Relaxed structures: InAs/In0.5Al0.5As0.5Sb0.5 on In0.625Al0.375As(001)

Each layer is strained to the substrate's lattice, and an alloy is one quasirandom cell.

A superlattice of the two layers (Al12As36In36Sb12), relaxed in r2SCAN:
96
Lattice="8.3835 0 0 0 8.3835 0 0 0 37.631" pbc="T T T"
In 4.173 8.344 0.748
In 0.016 0.025 0.83
In 4.198 4.245 0.757
In 8.364 4.162 0.784
As 2.098 4.182 2.328
As 6.265 8.376 2.34
As 2.118 0.005 2.369
As 6.275 4.2 2.352
In 2.114 2.106 3.924
In 6.269 2.091 3.908
In 2.09 6.274 3.911
In 6.29 6.292 3.924
As 4.196 2.099 5.501
As 8.379 2.098 5.465
As 0.002 6.286 5.486
As 4.186 6.283 5.483
In 0.002 0.007 7.042
In 0 4.186 7.047
In 4.193 4.197 7.062
In 4.19 8.378 7.054
As 2.091 0.001 8.616
As 6.293 0 8.614
As 2.092 4.192 8.622
As 6.293 4.192 8.621
In 2.094 2.094 10.187
In 6.293 2.095 10.184
In 2.093 6.292 10.187
In 6.294 6.29 10.184
As 4.195 2.09 11.745
As 4.196 6.296 11.746
As 0.001 2.098 11.76
As 0 6.288 11.759
In 4.205 0.003 13.323
In 8.378 0 13.325
In 0.007 4.194 13.331
In 4.19 4.192 13.297
As 6.292 0.006 14.91
As 2.115 4.196 14.885
As 6.274 4.189 14.872
As 2.1 8.381 14.876
In 2.112 2.088 16.437
In 6.27 6.272 16.449
In 6.279 2.115 16.466
In 2.123 6.297 16.451
As 0.019 2.174 18.008
As 0.004 6.216 17.99
As 4.182 2.08 18.056
As 4.199 6.309 18.07
Al 4.197 0.009 19.433
Al 0.083 4.204 19.381
Al 4.133 4.189 19.361
In 8.369 8.376 19.499
As 2.12 4.214 20.758
As 6.147 0.043 20.944
Sb 6.288 4.135 20.896
As 2.226 8.362 20.877
Al 6.235 1.983 22.417
In 2.142 2.132 22.356
In 2.194 6.25 22.434
In 6.192 6.361 22.571
Sb 8.309 2.031 24.002
Sb 4.266 2.165 24.13
As 4.147 6.236 24.195
Sb 0.049 6.334 24.171
Al 4.214 4.303 25.662
In 8.319 4.126 25.796
In 4.145 8.314 25.787
In 0.096 0.061 25.944
Sb 2.217 4.105 27.346
As 2.174 0.065 27.501
Sb 6.126 4.237 27.474
Sb 6.257 8.349 27.591
Al 2.257 2.013 28.948
In 2.126 6.326 29.029
Al 6.118 2.131 29.054
Al 6.255 6.254 29.174
Sb 0.03 2.182 30.385
As 4.151 2.067 30.538
As 8.317 6.217 30.509
As 4.257 6.31 30.619
Al 4.117 4.178 31.888
Al 4.205 0.013 31.986
Al 0.093 4.282 31.977
In 8.338 8.335 32.051
As 2.135 4.241 33.332
Sb 6.267 4.122 33.435
As 2.209 8.35 33.405
As 6.143 0.049 33.521
In 2.106 2.118 34.887
Al 6.256 1.996 34.989
In 2.221 6.278 35.013
In 6.158 6.34 35.117
Sb 4.241 2.107 36.638
Sb 8.314 2.069 36.597
Sb 0.03 6.306 36.696
As 4.156 6.29 36.774
